Relaxed structures: P63/mmc Ti2InN(0001) on Pnma IrSi(010)

4 cells of Ti2InN(0001) on 1 of IrSi(010), with [1-100] along [100]; the film is strained by +4.2% and +1.9% in the plane and −1.8% along its normal. The learned potential PET-MAD placed the film on the substrate, for up to three pairs of terminations. DFT then relaxed up to 6 Å on each side of the interface, with the rest of the substrate held and the rest of the film rigid, and the same atoms of each slab alone.

The interface (8 In, 16 Ir, 8 N, 16 Si and 16 Ti atoms), relaxed in r2SCAN+rVV10:
64
Lattice="5.5291 0 0 0 6.2437 0 0 0 38.4" pbc="T T F"
Si 1.036 3.378 6.881
Si 3.8 5.994 6.879
Ir 0.09 1.271 7.004
Ir 2.854 1.856 6.997
Ir 2.785 4.443 8.301
Ir 0.021 4.923 8.302
Si 1.761 0.394 8.421
Si 4.521 2.734 8.424
Si 1.008 3.557 10.05
Ir 5.517 1.284 10.082
Ir 2.751 1.839 10.084
Si 3.772 5.809 10.05
Si 1.762 0.397 11.688
Si 4.526 2.725 11.688
Ir 2.748 4.4 11.688
Ir 5.512 4.966 11.688
Ir 5.518 1.272 13.306
Ir 2.753 1.849 13.308
Si 0.976 3.513 13.306
Si 3.74 5.853 13.306
Si 1.734 0.394 14.912
Si 4.499 2.728 14.911
Ir 2.71 4.392 14.934
Ir 5.475 4.974 14.933
Ir 5.522 1.282 16.55
Ir 2.758 1.841 16.549
Si 0.965 3.476 16.522
Si 3.729 5.891 16.522
Ir 2.64 4.341 17.994
Ir 5.404 5.026 17.993
Si 1.752 0.39 18.127
Si 4.517 2.733 18.127
Ti 0.097 0.798 20.11
Ti 2.862 2.33 20.109
Ti 0.1 3.928 20.22
Ti 2.864 5.443 20.221
N 3.785 0.8 21.229
N 1.021 2.326 21.229
N 3.804 3.893 21.284
N 1.039 5.477 21.283
Ti 1.943 0.794 22.323
Ti 4.707 2.333 22.323
Ti 1.967 3.869 22.321
Ti 4.732 5.501 22.321
In 0.125 0.784 24.681
In 2.89 2.345 24.681
In 0.125 3.906 24.681
In 2.89 5.467 24.681
Ti 1.967 0.779 27.015
Ti 4.732 2.34 27.015
Ti 1.967 3.901 27.015
Ti 4.732 5.462 27.015
N 3.808 0.779 28.07
N 1.044 2.34 28.07
N 3.808 3.901 28.07
N 1.044 5.462 28.07
Ti 0.119 0.777 29.128
Ti 2.883 2.338 29.128
Ti 0.119 3.899 29.128
Ti 2.883 5.46 29.128
In 1.951 0.766 31.556
In 4.715 2.328 31.556
In 1.951 3.888 31.556
In 4.715 5.449 31.556

The strained slab of P63/mmc Ti2InN(0001) alone (8 In, 8 N and 16 Ti atoms), relaxed in r2SCAN+rVV10:
32
Lattice="5.5291 0 0 0 6.2437 0 0 0 25.6" pbc="T T F"
Ti 0.066 0.788 7.092
Ti 2.831 2.348 7.092
Ti 0.066 3.909 7.092
Ti 2.83 5.47 7.092
N 3.751 0.788 8.143
N 0.986 2.349 8.143
N 3.751 3.91 8.143
N 0.986 5.471 8.143
Ti 1.908 0.788 9.215
Ti 4.673 2.349 9.215
Ti 1.908 3.909 9.215
Ti 4.673 5.471 9.215
In 0.072 0.789 11.581
In 2.836 2.35 11.581
In 0.072 3.911 11.581
In 2.836 5.472 11.581
Ti 1.913 0.784 13.915
Ti 4.678 2.345 13.915
Ti 1.913 3.906 13.915
Ti 4.678 5.467 13.915
N 3.754 0.784 14.97
N 0.99 2.345 14.97
N 3.754 3.906 14.97
N 0.99 5.467 14.97
Ti 0.065 0.782 16.028
Ti 2.83 2.343 16.028
Ti 0.065 3.904 16.028
Ti 2.83 5.465 16.028
In 1.897 0.771 18.455
In 4.662 2.333 18.455
In 1.897 3.893 18.455
In 4.662 5.454 18.455
